Relaxed point defects in C3H5NS2 (P-1)

Each is one defect in a periodic cell, named by the atoms that it adds and removes. Nearby atoms may have rearranged, and its site needn't be the most stable one. Unless it was free, the lattice is the bulk crystal's, which may come from another functional.

C in place of one H atom (C25H39N8S16, charge +3), loosely relaxed in r2SCAN+rVV10:
88
Lattice="-3.9758 -6.2031 -7.2365 -10.7512 0.0077 0.1683 -5.3771 5.9538 -7.2029" pbc="T T T"
H -14.181 0.313 -13.518
C -13.388 0.697 -12.864
C -17.611 0.992 -12.745
C -19.088 0.684 -12.564
H -8.486 -0.245 -12.152
H -13.022 -0.13 -12.245
N -13.943 1.736 -12.008
S -10.782 -1.561 -11.58
C -16.902 1.583 -11.64
S -16.115 -1.521 -11.396
H -9.796 1.639 -11.4
H -14.537 1.499 -11.222
H -12.568 -2.065 -10.262
H -7.156 -2.206 -10.168
S -16.906 1.247 -9.972
S -11.233 1.203 -10.038
H -8.918 -0.477 -9.692
N -7.963 -2.332 -9.538
N -13.29 -2.178 -9.534
H -14.003 -0.21 -9.453
N -11.353 3.835 -9.472
C -8.533 -3.521 -9.426
C -6.599 2.805 -9.448
C -11.811 2.607 -9.311
C -13.666 -3.385 -9.14
C -8.603 -1.182 -8.915
C -13.775 -1.035 -8.773
H -15.94 -1.318 -8.591
S -9.967 -3.468 -8.45
H -10.737 -1.188 -8.449
S -7.966 2.86 -8.439
H -7.886 -0.683 -8.251
S -13.147 2.532 -8.202
H -14.086 4.747 -8.183
C -9.821 -1.686 -8.119
H -12.989 -0.695 -8.081
C -7.678 4.64 -8.103
C -15.024 -1.495 -8.021
C -13.118 4.331 -7.894
S -14.838 -3.288 -7.845
H -6.941 -4.842 -7.53
H -5.165 1.085 -7.422
H -10.411 1.28 -7.201
H -7.39 4.734 -7.052
H -9.69 -1.544 -7.041
H -15.103 -1.043 -7.03
H -12.964 4.477 -6.82
C -6.869 -4.619 -6.463
H -14.163 -5.406 -6.353
H -11.701 -5.422 -6.374
C -5.096 1.349 -6.364
S -7.01 -2.814 -6.256
H -7.113 0.485 -6.235
S -5.025 3.159 -6.207
H -5.893 -4.936 -6.089
C -10.307 1.392 -6.118
H -12.253 0.403 -6.049
H -4.165 0.94 -5.964
H -9.42 0.853 -5.776
S -10.108 3.161 -5.733
C -6.327 0.868 -5.571
S -11.955 -3.09 -5.438
C -11.564 0.914 -5.367
C -8.224 -2.948 -5.029
C -3.164 -2.928 -4.988
C -6.323 3.2 -5.049
H -6.061 0.067 -4.874
C -11.598 3.251 -4.853
N -3.581 -4.156 -4.85
N -6.846 2.006 -4.827
N -12.222 2.084 -4.802
S -3.634 -1.447 -4.596
H -11.295 0.224 -4.556
S -8.878 -1.596 -4.281
H -13.071 1.978 -4.228
H -7.582 1.881 -4.115
H -5.246 -1.93 -2.957
H -10.485 -1.978 -2.915
S -4.013 1.258 -2.894
H -12.386 -0.233 -2.525
S -9.152 1.345 -2.478
N -11.341 -2.03 -2.301
H -6.968 -0.276 -2.235
C -1.211 -0.841 -1.88
C -6.597 -1.029 -1.53
H -11.18 -0.241 -1.227
H -3.245 -0.793 -1.081
H -5.836 -0.559 -0.895

C in place of one N atom (C25H40N7S16, charge -1), loosely relaxed in r2SCAN+rVV10:
88
Lattice="-3.9758 -6.2031 -7.2365 -10.7512 0.0077 0.1683 -5.3771 5.9538 -7.2029" pbc="T T T"
H -8.882 0.253 -13.359
H -14.409 0.243 -13.251
H -11.508 0.563 -13.132
H -16.767 0.842 -12.981
C -13.631 0.715 -12.642
C -18.9 0.757 -12.545
H -7.814 0.038 -11.952
H -13.361 0.008 -11.85
S -16.196 -1.633 -11.51
S -10.794 -1.578 -11.506
H -9.564 1.757 -11.41
H -14.95 1.862 -11.354
H -7.116 -2.09 -10.178
H -12.478 -2.102 -10.053
S -11.323 1.21 -9.991
S -16.553 1.179 -9.919
H -8.799 -0.315 -9.589
N -7.911 -2.212 -9.528
H -14.216 -0.348 -9.5
C -8.445 -3.413 -9.366
N -13.277 -2.228 -9.41
N -11.265 3.827 -9.418
C -13.822 -3.429 -9.274
C -11.858 2.645 -9.319
C -17.129 2.641 -9.203
C -16.62 3.888 -9.219
C -8.505 -1.069 -8.852
C -13.902 -1.087 -8.755
H -10.649 -1.104 -8.422
S -7.899 2.55 -8.445
S -13.333 2.713 -8.406
H -8.809 4.777 -8.375
S -15.234 -3.387 -8.259
S -9.833 -3.361 -8.322
H -16.033 -1.11 -8.327
H -7.761 -0.609 -8.193
C -9.729 -1.567 -8.057
H -13.173 -0.607 -8.093
C -13.159 4.49 -8.054
C -15.122 -1.596 -7.967
C -7.88 4.325 -8.019
H -5.078 1.322 -7.488
H -7.17 -5.105 -7.348
H -10.505 1.124 -7.319
H -12.429 -4.896 -7.222
H -9.617 -1.38 -6.986
H -13.049 4.619 -6.974
H -15.016 -1.428 -6.892
H -7.841 4.424 -6.931
C -4.956 1.472 -6.41
C -7.022 -4.872 -6.291
H -6.904 0.493 -6.296
C -10.379 1.313 -6.251
C -12.32 -4.684 -6.156
S -6.786 -3.082 -6.113
H -12.304 0.287 -6.056
S -4.901 3.255 -6.075
S -10.298 3.11 -5.996
S -12.252 -2.881 -5.925
H -9.438 0.871 -5.917
H -14.766 1.039 -5.908
C -6.15 0.909 -5.619
C -11.568 0.789 -5.42
C -8.169 -2.874 -5.073
C -6.252 3.222 -4.998
N -3.4 -4.065 -4.86
C -13.645 -2.849 -4.881
H -5.831 0.115 -4.936
N -6.747 2 -4.861
C -11.68 3.136 -4.943
N -8.787 -4.023 -4.84
N -12.2 1.929 -4.769
H -11.234 0.072 -4.663
S -8.585 -1.366 -4.496
S -3.474 -1.426 -4.416
H -7.536 1.84 -4.219
H -12.98 1.8 -4.106
H -5.076 -2.008 -2.842
S -3.94 1.352 -2.793
S -9.31 1.344 -2.719
H -10.35 -1.837 -2.586
H -6.819 -0.263 -2.406
H -1.585 -0.226 -2.214
C -6.54 -0.971 -1.618
C -1.267 -0.996 -1.496
H -8.688 -0.959 -1.192
H -5.836 -0.468 -0.946
H -0.658 -0.471 -0.743

C in place of one S atom (C25H40N8S15, charge -2), relaxed in r2SCAN+rVV10:
88
Lattice="-3.9758 -6.2031 -7.2365 -10.7512 0.0077 0.1683 -5.3771 5.9538 -7.2029" pbc="T T T"
H -19.523 0.215 -13.453
H -14.329 0.267 -13.36
H -11.471 0.721 -13.066
C -18.964 0.853 -12.751
C -13.637 0.773 -12.678
H -7.932 0.215 -12.062
H -13.389 0.076 -11.871
S -10.804 -1.616 -11.574
H -9.505 1.845 -11.602
H -15.172 1.865 -11.605
S -16.221 -1.636 -11.512
H -7.212 -2.026 -10.08
H -12.482 -2.09 -9.949
S -11.35 1.206 -9.943
S -16.663 1.133 -9.817
N -16.754 3.792 -9.479
N -7.994 -2.178 -9.43
C -6.468 2.575 -9.378
C -13.847 -3.455 -9.293
C -8.491 -3.402 -9.278
N -13.299 -2.244 -9.348
H -8.779 -0.239 -9.3
C -11.819 2.694 -9.347
H -13.74 -0.281 -8.746
C -8.576 -1.094 -8.648
H -10.752 -1.237 -8.522
C -13.7 -1.288 -8.321
H -15.895 -1.229 -8.304
S -13.188 2.831 -8.269
S -15.172 -3.516 -8.19
S -9.847 -3.428 -8.189
S -7.781 2.64 -8.232
C -7.783 4.453 -8.147
C -13.058 4.636 -8.125
C -9.871 -1.624 -8.008
H -7.855 -0.781 -7.882
C -15.068 -1.742 -7.804
H -12.976 -1.349 -7.487
H -10.674 1.149 -7.361
H -4.994 1.177 -7.379
H -7.085 -4.83 -7.296
H -12.377 -4.545 -7.291
H -7.723 4.755 -7.099
H -12.993 4.913 -7.071
H -4.371 -1.627 -6.886
H -9.962 -1.409 -6.942
C -10.469 1.297 -6.298
C -4.909 1.355 -6.305
C -6.99 -4.715 -6.213
C -12.34 -4.443 -6.194
H -6.854 0.353 -6.21
H -12.339 0.18 -5.97
H -9.526 0.811 -6.036
S -10.318 3.08 -5.977
S -4.836 3.15 -6.021
H -11.426 -4.982 -5.894
H -4.002 0.879 -5.92
S -6.777 -2.952 -5.836
C -12.313 -2.973 -5.747
C -6.136 0.831 -5.536
C -11.613 0.772 -5.408
N -3.644 -3.963 -5.285
C -13.494 -2.813 -5.097
C -8.294 -2.836 -5.006
C -6.256 3.171 -5.015
N -8.916 -4.004 -4.927
N -6.777 1.959 -4.878
C -11.723 3.13 -4.944
H -5.815 0.086 -4.799
N -12.265 1.928 -4.806
H -11.232 0.113 -4.625
S -3.427 -1.407 -4.427
S -8.822 -1.392 -4.348
H -7.59 1.829 -4.251
H -13.042 1.802 -4.138
H -5.074 -1.991 -3.072
H -10.683 -2.035 -3.027
S -9.345 1.377 -2.863
S -3.942 1.4 -2.759
N -5.88 -2.085 -2.386
H -6.639 -0.131 -2.429
H -12.24 -0.265 -2.314
C -1.183 -1.022 -1.748
C -6.412 -0.914 -1.7
H -3.327 -1.138 -1.403
H -8.57 -0.862 -1.363
H -5.647 -0.518 -1.022
H -11.173 -0.582 -0.921

H in place of one C atom (C23H41N8S16, charge -1), loosely relaxed in r2SCAN+rVV10:
88
Lattice="-3.9758 -6.2031 -7.2365 -10.7512 0.0077 0.1683 -5.3771 5.9538 -7.2029" pbc="T T T"
H -14.201 0.207 -13.311
H -11.339 0.8 -13.079
H -18.809 -0.801 -12.802
H -8.702 -0.522 -12.732
C -13.493 0.716 -12.648
H -13.186 0.002 -11.877
S -10.871 -1.721 -11.567
S -16.129 -1.542 -11.517
H -9.811 1.985 -11.471
H -14.951 1.716 -11.377
H -7.104 -1.974 -10.253
H -12.513 -2.165 -10.02
S -16.624 1.209 -9.881
H -8.908 -0.294 -9.751
S -11.449 1.216 -9.834
N -7.875 -2.108 -9.58
C -8.37 -3.321 -9.379
N -13.302 -2.293 -9.367
H -14.233 -0.417 -9.435
C -6.439 2.62 -9.373
N -11.345 3.864 -9.402
C -13.866 -3.49 -9.262
N -16.665 3.837 -9.337
C -11.928 2.687 -9.212
C -8.538 -0.965 -8.967
C -13.926 -1.162 -8.694
H -10.651 -1.076 -8.403
H -7.811 -0.407 -8.368
S -7.856 2.648 -8.369
S -15.273 -3.465 -8.255
S -9.738 -3.296 -8.319
H -16.061 -1.203 -8.229
S -13.321 2.817 -8.177
C -9.693 -1.497 -8.09
C -7.773 4.439 -8.075
H -13.197 -0.699 -8.023
C -15.138 -1.69 -7.904
C -13.145 4.607 -7.932
H -12.148 -4.475 -7.384
H -5.226 0.998 -7.378
H -7.005 -4.883 -7.303
H -10.477 1.158 -7.305
H -9.536 -1.289 -7.029
H -7.681 4.615 -7.001
H -12.995 4.805 -6.868
H -15.007 -1.56 -6.826
C -12.042 -4.362 -6.303
C -5.097 1.173 -6.307
C -6.897 -4.713 -6.229
C -10.373 1.347 -6.235
H -7.054 0.208 -6.125
H -12.361 0.433 -6.116
S -4.948 2.958 -6.053
H -11.053 -4.693 -5.982
H -4.186 0.68 -5.956
S -10.252 3.139 -5.98
S -6.82 -2.92 -5.933
H -9.462 0.875 -5.863
H -12.812 -4.934 -5.789
S -12.325 -2.662 -5.786
C -6.306 0.694 -5.489
C -11.61 0.869 -5.449
C -8.253 -2.893 -4.961
C -3.066 -2.846 -4.981
C -6.346 3.044 -5.009
N -3.629 -3.991 -4.905
C -11.63 3.209 -4.928
N -8.777 -4.103 -4.819
N -6.907 1.853 -4.847
N -12.184 2.018 -4.766
H -5.989 -0.032 -4.732
H -11.338 0.103 -4.717
S -8.835 -1.475 -4.296
S -3.526 -1.33 -4.265
H -7.703 1.753 -4.195
H -12.98 1.902 -4.116
H -5.171 -1.981 -2.867
H -10.505 -1.978 -2.791
S -3.852 1.432 -2.775
S -9.364 1.294 -2.745
H -6.853 -0.197 -2.347
H -12.234 -0.257 -2.236
C -1.171 -0.991 -1.646
C -6.552 -0.912 -1.573
H -3.314 -1.063 -1.253
H -8.679 -0.846 -1.063
H -5.796 -0.423 -0.949
H -11.206 -0.501 -0.803

H in place of one S atom (C24H41N8S15, charge +1), loosely relaxed in r2SCAN+rVV10:
88
Lattice="-3.9758 -6.2031 -7.2365 -10.7512 0.0077 0.1683 -5.3771 5.9538 -7.2029" pbc="T T T"
H -8.978 0.124 -13.451
H -14.156 0.201 -13.527
H -16.904 0.517 -13.233
C -13.482 0.694 -12.817
C -18.998 0.631 -12.638
H -13.184 -0.036 -12.056
H -7.952 -0.1 -12.036
H -15.07 1.646 -11.719
S -10.787 -1.622 -11.603
H -9.696 1.683 -11.572
S -16.18 -1.394 -11.366
H -12.455 -2.152 -10.09
H -7.106 -2.132 -10.096
S -11.275 1.166 -9.981
H -16.903 1.922 -9.81
H -8.858 -0.404 -9.609
N -7.905 -2.268 -9.459
N -11.32 3.8 -9.468
N -13.238 -2.28 -9.429
H -14.065 -0.366 -9.442
C -6.509 2.787 -9.432
C -13.794 -3.472 -9.282
C -8.459 -3.466 -9.335
C -11.841 2.59 -9.319
C -8.545 -1.118 -8.838
C -13.807 -1.145 -8.718
S -9.89 -3.412 -8.355
H -10.687 -1.145 -8.405
S -7.841 2.701 -8.412
H -15.969 -1.181 -8.331
S -13.242 2.625 -8.29
S -15.176 -3.429 -8.226
H -7.834 -0.625 -8.162
C -9.771 -1.622 -8.051
C -15.052 -1.637 -7.952
H -13.057 -0.734 -8.032
C -13.162 4.418 -8.018
C -7.738 4.498 -8.044
H -6.959 -4.771 -7.422
H -12.602 -4.859 -7.329
H -5.012 1.033 -7.31
H -10.511 1.347 -7.229
H -9.665 -1.456 -6.977
H -7.61 4.603 -6.963
H -14.966 -1.451 -6.878
H -13.052 4.602 -6.947
C -12.413 -4.836 -6.253
C -6.877 -4.681 -6.335
C -4.946 1.277 -6.248
C -10.4 1.533 -6.158
H -6.909 0.3 -6.118
S -4.872 3.083 -6.058
H -5.959 -5.164 -5.993
H -12.364 0.578 -6.024
S -6.797 -2.912 -5.917
S -10.285 3.328 -5.882
S -12.103 -3.115 -5.754
H -4.026 0.848 -5.844
H -9.48 1.069 -5.794
C -6.178 0.786 -5.461
C -11.623 1.04 -5.362
N -8.806 -4.155 -4.975
N -3.493 -4.167 -4.983
C -8.278 -2.937 -5.012
C -6.267 3.138 -5.012
C -13.615 -2.994 -4.879
N -6.797 1.939 -4.826
C -11.672 3.379 -4.834
H -5.883 0.06 -4.696
N -12.223 2.185 -4.692
H -11.326 0.299 -4.614
S -3.371 -1.555 -4.38
S -8.898 -1.545 -4.317
H -7.586 1.82 -4.168
H -13.013 2.042 -4.04
H -5.152 -2.021 -2.914
H -10.516 -1.881 -2.875
S -3.926 1.312 -2.778
S -9.303 1.299 -2.744
H -6.901 -0.292 -2.378
N -11.31 -2.012 -2.2
H -12.232 -0.133 -2.189
C -6.58 -1.013 -1.62
C -1.163 -0.901 -1.637
H -8.713 -1.081 -1.168
H -3.301 -0.995 -1.155
H -5.855 -0.516 -0.967
H -11.155 -0.453 -0.816

H in place of one S atom (C24H41N8S15, charge -1), loosely relaxed in r2SCAN+rVV10:
88
Lattice="-3.9758 -6.2031 -7.2365 -10.7512 0.0077 0.1683 -5.3771 5.9538 -7.2029" pbc="T T T"
H -8.878 0.588 -13.457
H -14.28 0.239 -13.333
H -16.727 0.649 -13.133
H -11.397 0.772 -13.079
C -13.546 0.705 -12.666
C -18.819 1.014 -12.677
H -7.883 0.283 -12.042
H -13.244 -0.04 -11.922
S -10.81 -1.588 -11.554
S -16.199 -1.631 -11.464
H -9.277 2.058 -11.484
H -14.965 1.71 -11.364
H -7.166 -2.03 -10.084
H -12.452 -2.149 -10.003
S -11.238 1.226 -9.981
S -16.647 1.182 -9.841
H -8.911 -0.304 -9.523
N -13.245 -2.282 -9.356
N -7.951 -2.165 -9.429
H -14.129 -0.382 -9.42
C -6.466 2.608 -9.373
N -16.687 3.82 -9.358
N -11.238 3.844 -9.4
C -13.835 -3.466 -9.28
C -8.474 -3.376 -9.29
C -11.791 2.647 -9.299
C -8.596 -1.038 -8.773
C -13.858 -1.146 -8.683
H -10.738 -1.127 -8.353
S -7.89 2.662 -8.384
S -15.269 -3.421 -8.305
S -9.873 -3.371 -8.269
S -13.242 2.673 -8.331
H -16.002 -1.134 -8.249
H -7.878 -0.55 -8.105
C -7.795 4.452 -8.109
C -9.812 -1.577 -7.988
H -13.136 -0.71 -7.983
C -13.143 4.455 -8.01
C -15.097 -1.653 -7.922
H -12.343 -4.953 -7.358
H -5.066 1.177 -7.384
H -7.045 -4.922 -7.32
H -10.595 1.106 -7.301
H -7.672 4.635 -7.038
H -9.719 -1.395 -6.915
H -13.055 4.614 -6.934
H -14.958 -1.555 -6.841
C -12.185 -4.707 -6.306
C -4.979 1.362 -6.31
C -6.945 -4.736 -6.248
H -11.928 -3.638 -6.242
H -6.933 0.375 -6.199
C -10.462 1.276 -6.229
S -6.863 -2.939 -5.982
H -12.413 0.273 -6.03
S -4.897 3.157 -6.032
H -9.539 0.798 -5.893
H -4.07 0.891 -5.922
S -10.329 3.062 -5.942
C -6.204 0.849 -5.532
C -11.669 0.777 -5.406
C -13.544 -2.476 -5.11
N -3.188 -3.717 -5
C -8.265 -2.908 -4.965
C -6.293 3.188 -5.005
N -6.828 1.984 -4.87
C -11.718 3.13 -4.904
N -8.785 -4.114 -4.796
H -5.888 0.105 -4.791
N -12.273 1.936 -4.763
H -11.355 0.056 -4.647
S -8.831 -1.479 -4.307
S -3.583 -1.273 -4.327
H -7.625 1.852 -4.226
H -13.063 1.817 -4.107
H -5.064 -1.944 -2.885
H -10.518 -2.007 -2.805
S -9.339 1.322 -2.778
S -3.952 1.408 -2.746
H -12.31 -0.309 -2.349
H -6.821 -0.257 -2.342
C -1.217 -0.99 -1.724
C -6.531 -0.979 -1.571
H -3.345 -1.048 -1.264
H -8.678 -1.017 -1.167
H -5.838 -0.473 -0.891
H -11.255 -0.447 -0.919

N in place of one C atom (C23H40N9S16, charge +1), loosely relaxed in r2SCAN+rVV10:
88
Lattice="-3.9758 -6.2031 -7.2365 -10.7512 0.0077 0.1683 -5.3771 5.9538 -7.2029" pbc="T T T"
H -14.248 0.198 -13.371
H -17.188 0.354 -13.235
C -13.526 0.709 -12.725
H -8.781 -0.155 -12.261
N -8.14 0.699 -12.223
H -13.183 -0.006 -11.969
S -10.48 -1.419 -11.756
S -16.229 -1.504 -11.523
H -14.984 1.687 -11.447
H -9.707 1.742 -11.268
H -18.217 0.639 -11.223
H -7.11 -2.122 -10.074
H -12.408 -1.985 -10.077
S -11.243 1.157 -9.963
S -16.721 1.207 -9.885
H -14.169 -0.272 -9.563
N -13.221 -2.14 -9.478
H -8.821 -0.386 -9.453
N -11.258 3.811 -9.509
C -8.462 -3.476 -9.365
N -7.903 -2.273 -9.433
C -6.534 2.657 -9.418
N -16.732 3.846 -9.441
C -13.72 -3.365 -9.34
C -11.789 2.612 -9.328
C -13.882 -1.022 -8.818
C -8.526 -1.159 -8.734
H -16.039 -1.132 -8.478
S -9.885 -3.461 -8.375
S -15.164 -3.365 -8.367
S -7.922 2.725 -8.39
H -10.674 -1.19 -8.324
S -13.193 2.661 -8.313
C -7.803 4.528 -8.159
C -15.12 -1.569 -8.082
H -13.181 -0.548 -8.12
C -13.096 4.46 -8.07
C -9.764 -1.691 -7.985
H -7.804 -0.717 -8.037
H -5.155 1.082 -7.462
H -7.116 -4.821 -7.415
H -10.448 1.246 -7.262
H -7.74 4.73 -7.087
H -13.314 -5.178 -6.969
H -15.065 -1.389 -7.007
H -12.977 4.646 -7.001
H -9.664 -1.571 -6.903
C -4.988 1.297 -6.405
C -6.966 -4.692 -6.34
C -10.325 1.429 -6.192
S -4.742 3.089 -6.219
C -12.712 -4.984 -6.078
H -7.003 0.471 -6.142
H -4.085 0.785 -6.066
H -6.027 -5.166 -6.046
S -6.854 -2.912 -5.983
H -12.232 0.368 -6.012
S -12.318 -3.215 -5.947
S -10.238 3.227 -5.922
H -9.395 0.975 -5.845
C -6.209 0.926 -5.54
C -11.526 0.914 -5.377
C -6.086 3.28 -5.154
C -8.28 -2.908 -4.985
N -8.804 -4.121 -4.867
C -13.71 -2.936 -4.931
N -6.72 2.145 -4.924
C -11.672 3.264 -4.941
N -3.585 -4.106 -4.812
H -5.933 0.218 -4.752
N -12.2 2.062 -4.786
S -3.435 -1.461 -4.565
H -11.193 0.239 -4.581
S -8.857 -1.492 -4.3
H -13.007 1.934 -4.153
H -7.49 2.091 -4.236
H -5.101 -2.013 -2.961
H -10.541 -2.008 -2.875
S -3.941 1.332 -2.871
S -9.139 1.415 -2.742
H -6.826 -0.28 -2.448
H -12.132 -0.157 -2.24
C -6.511 -0.99 -1.677
C -1.154 -0.966 -1.697
H -3.322 -0.953 -1.365
H -8.647 -1.042 -1.225
H -5.78 -0.488 -1.033
H -11.152 -0.583 -0.825

N in place of one C atom (C23H40N9S16, charge -1), loosely relaxed in r2SCAN+rVV10:
88
Lattice="-3.9758 -6.2031 -7.2365 -10.7512 0.0077 0.1683 -5.3771 5.9538 -7.2029" pbc="T T T"
H -8.911 0.291 -13.384
H -14.373 0.227 -13.287
H -11.487 0.692 -13.074
H -16.783 0.864 -12.933
C -13.628 0.701 -12.639
C -18.925 0.768 -12.555
H -7.854 0.031 -11.973
H -13.338 -0.033 -11.88
S -16.18 -1.586 -11.493
S -10.818 -1.571 -11.466
H -9.564 1.767 -11.393
H -15.038 1.727 -11.328
H -7.106 -2.075 -10.154
H -12.495 -2.082 -10.018
S -11.289 1.2 -9.97
S -16.61 1.127 -9.917
H -8.832 -0.336 -9.596
N -17.351 2.692 -9.614
N -7.895 -2.205 -9.501
N -13.298 -2.208 -9.378
H -14.208 -0.312 -9.447
N -11.273 3.83 -9.422
C -8.432 -3.406 -9.341
C -11.826 2.633 -9.291
C -13.839 -3.411 -9.245
N -16.395 3.624 -8.974
C -8.513 -1.063 -8.843
C -13.914 -1.07 -8.711
S -7.872 2.571 -8.538
H -10.645 -1.109 -8.372
S -9.832 -3.368 -8.301
H -16.054 -1.085 -8.32
S -13.262 2.674 -8.323
S -15.254 -3.366 -8.238
H -7.774 -0.57 -8.204
C -7.713 4.332 -8.131
C -9.718 -1.574 -8.028
H -13.185 -0.614 -8.032
C -13.144 4.46 -8.01
C -15.15 -1.575 -7.944
H -5.146 1.415 -7.49
H -7.131 -4.998 -7.31
H -10.457 1.183 -7.31
H -12.41 -4.911 -7.209
H -9.592 -1.398 -6.957
H -7.587 4.431 -7.05
H -15.06 -1.406 -6.868
H -13.031 4.617 -6.935
C -5.008 1.494 -6.402
H -6.942 0.493 -6.315
C -7.022 -4.789 -6.244
C -10.347 1.357 -6.238
C -12.329 -4.678 -6.145
H -12.291 0.359 -6.095
H -4.081 0.999 -6.103
S -6.899 -2.994 -6.004
S -10.259 3.147 -5.953
S -4.876 3.251 -5.966
S -12.286 -2.872 -5.945
H -9.42 0.897 -5.889
C -6.211 0.928 -5.624
C -11.559 0.84 -5.437
C -8.296 -2.906 -4.967
C -6.284 3.233 -4.969
N -3.408 -4.054 -4.853
C -13.668 -2.834 -4.89
H -5.898 0.153 -4.918
N -6.839 2.029 -4.904
C -11.655 3.186 -4.923
N -8.85 -4.094 -4.788
N -12.184 1.978 -4.779
H -11.247 0.105 -4.687
S -3.527 -1.402 -4.461
S -8.8 -1.445 -4.33
H -7.629 1.872 -4.262
H -12.973 1.846 -4.127
H -5.1 -1.992 -2.863
S -3.918 1.359 -2.777
S -9.315 1.367 -2.692
H -10.355 -2.133 -2.532
H -12.169 -0.673 -2.471
H -6.846 -0.264 -2.365
C -1.09 -1.151 -1.703
C -6.544 -0.98 -1.593
H -3.216 -1.059 -1.25
H -8.691 -1.022 -1.149
H -11.265 -0.418 -0.956
H -5.831 -0.48 -0.929

N in place of one H atom (C24H39N9S16, charge +2), loosely relaxed in r2SCAN+rVV10:
88
Lattice="-3.9758 -6.2031 -7.2365 -10.7512 0.0077 0.1683 -5.3771 5.9538 -7.2029" pbc="T T T"
H -8.979 0.172 -13.489
H -14.247 0.335 -13.469
H -16.87 0.565 -13.128
C -19.002 0.654 -12.655
C -13.572 0.787 -12.736
H -7.984 -0.084 -12.051
H -13.203 0.009 -12.061
N -14.338 1.758 -11.947
S -10.827 -1.49 -11.668
H -9.655 1.706 -11.535
S -16.085 -1.497 -11.403
H -15.136 1.479 -11.36
H -12.499 -2.107 -10.157
H -7.207 -2.086 -10.071
S -11.303 1.308 -10.012
S -17.116 0.936 -9.727
H -9.019 -0.423 -9.597
N -16.704 3.592 -9.603
N -13.256 -2.269 -9.473
N -11.302 3.94 -9.471
N -8.009 -2.254 -9.448
H -14.154 -0.382 -9.44
C -13.768 -3.479 -9.327
C -8.492 -3.485 -9.333
C -6.702 2.417 -9.324
C -11.815 2.729 -9.296
C -8.725 -1.145 -8.828
C -13.842 -1.158 -8.733
H -10.884 -1.304 -8.544
S -9.939 -3.508 -8.367
H -15.988 -1.259 -8.284
S -15.118 -3.494 -8.232
S -13.17 2.74 -8.199
C -7.468 4.649 -8.195
C -9.965 -1.709 -8.118
H -13.086 -0.728 -8.067
H -8.061 -0.634 -8.123
S -7.837 2.875 -8.147
C -15.049 -1.699 -7.936
C -13.038 4.528 -7.884
H -12.511 -4.915 -7.313
H -7.08 -4.471 -7.301
H -5.012 1.2 -7.322
H -10.475 1.257 -7.309
H -7.277 4.963 -7.162
H -9.95 -1.499 -7.045
H -14.934 -1.521 -6.863
H -12.935 4.68 -6.808
C -4.909 1.396 -6.252
C -12.383 -4.829 -6.231
C -7.04 -4.407 -6.21
H -12.393 0.544 -6.17
C -10.389 1.421 -6.231
H -6.837 0.38 -6.116
S -4.794 3.195 -5.99
H -9.487 0.927 -5.855
H -3.993 0.928 -5.886
S -10.22 3.205 -5.916
H -6.066 -4.741 -5.845
S -12.146 -3.072 -5.844
S -7.196 -2.634 -5.753
C -6.137 0.91 -5.456
C -11.648 0.952 -5.478
N -3.485 -4.142 -4.989
C -6.254 3.275 -5.041
C -13.597 -2.977 -4.881
N -6.795 2.075 -4.889
C -11.621 3.274 -4.889
C -8.553 -2.962 -4.784
H -11.406 0.169 -4.752
N -12.211 2.094 -4.775
H -5.828 0.234 -4.649
S -3.275 -1.543 -4.313
H -7.607 1.963 -4.261
H -13.002 1.975 -4.123
S -9.313 -1.642 -3.879
N -10.447 -2.629 -3.265
H -5.109 -1.89 -2.884
S -9.248 1.312 -2.825
S -3.878 1.321 -2.756
H -11.773 -0.312 -2.463
H -6.699 -0.066 -2.103
C -11.618 -1.089 -1.709
C -6.435 -0.913 -1.46
H -2.966 -0.781 -1.392
H -10.726 -0.842 -1.124
H -8.574 -0.932 -1.024
H -5.647 -0.579 -0.776

N in place of one H atom (C24H39N9S16, charge -2), loosely relaxed in r2SCAN+rVV10:
88
Lattice="-3.9758 -6.2031 -7.2365 -10.7512 0.0077 0.1683 -5.3771 5.9538 -7.2029" pbc="T T T"
N -19.785 -0.217 -13.798
H -11.346 0.634 -13.295
H -14.128 -0.016 -13.158
C -18.835 0.139 -13.076
H -16.81 0.893 -12.929
C -13.439 0.629 -12.603
H -18.545 -0.364 -12.119
H -13.049 0.054 -11.757
S -16.107 -1.6 -11.457
S -10.859 -1.562 -11.495
H -14.962 1.675 -11.454
N -8.774 1.893 -11.439
H -9.53 2 -10.756
H -7.132 -2.007 -10.23
H -12.482 -2.154 -9.981
H -8.881 -0.289 -9.705
S -16.511 1.191 -9.739
S -11.521 1.209 -9.725
N -7.904 -2.132 -9.554
N -16.69 3.848 -9.453
C -8.42 -3.337 -9.358
H -14.147 -0.393 -9.39
C -6.407 2.628 -9.378
N -11.335 3.868 -9.417
C -13.857 -3.496 -9.288
N -13.281 -2.299 -9.339
C -11.941 2.715 -9.156
C -8.54 -0.981 -8.926
C -13.927 -1.183 -8.666
H -16.094 -1.211 -8.394
H -10.659 -1.059 -8.385
S -7.857 2.699 -8.4
S -15.306 -3.484 -8.344
S -9.789 -3.293 -8.29
H -7.799 -0.459 -8.311
C -9.712 -1.497 -8.064
S -13.314 2.907 -8.105
C -7.728 4.494 -8.15
C -15.207 -1.707 -7.995
H -13.248 -0.769 -7.913
C -13.043 4.693 -7.901
H -7.16 -4.913 -7.358
H -12.198 -4.821 -7.327
H -10.478 1.133 -7.277
H -7.428 4.691 -7.117
H -9.561 -1.299 -7.001
H -15.563 1.114 -7.047
H -15.161 -1.574 -6.909
H -12.787 4.878 -6.856
H -6.97 0.672 -6.371
C -6.921 -4.817 -6.296
C -12.359 -4.777 -6.245
C -10.352 1.316 -6.208
C -4.945 1.45 -6.188
S -5.025 3.293 -6.207
H -12.327 0.369 -6.053
S -6.741 -3.052 -5.921
S -12.643 -2.996 -5.941
H -9.43 0.848 -5.856
S -10.23 3.111 -5.95
C -6.247 0.941 -5.589
H -4.088 1.142 -5.587
C -11.569 0.821 -5.402
C -8.218 -2.972 -5.02
H -6.084 0.062 -4.959
C -6.315 3.267 -5.016
N -8.789 -4.164 -4.899
C -11.596 3.165 -4.867
C -3.092 -2.958 -4.8
N -6.777 2.036 -4.791
H -11.265 0.059 -4.677
N -12.14 1.962 -4.706
S -3.687 -1.347 -4.492
S -8.78 -1.528 -4.381
H -7.545 1.898 -4.117
H -12.923 1.843 -4.046
H -10.495 -1.999 -2.864
H -5.203 -2.001 -2.932
S -9.301 1.302 -2.762
S -3.917 1.418 -2.766
H -12.498 -0.429 -2.606
H -6.907 -0.24 -2.474
C -1.284 -0.95 -1.925
C -6.533 -0.869 -1.659
H -3.323 -1.011 -1.162
H -11.341 -0.289 -1.21
H -5.752 -0.301 -1.142
H -8.599 -0.738 -0.917
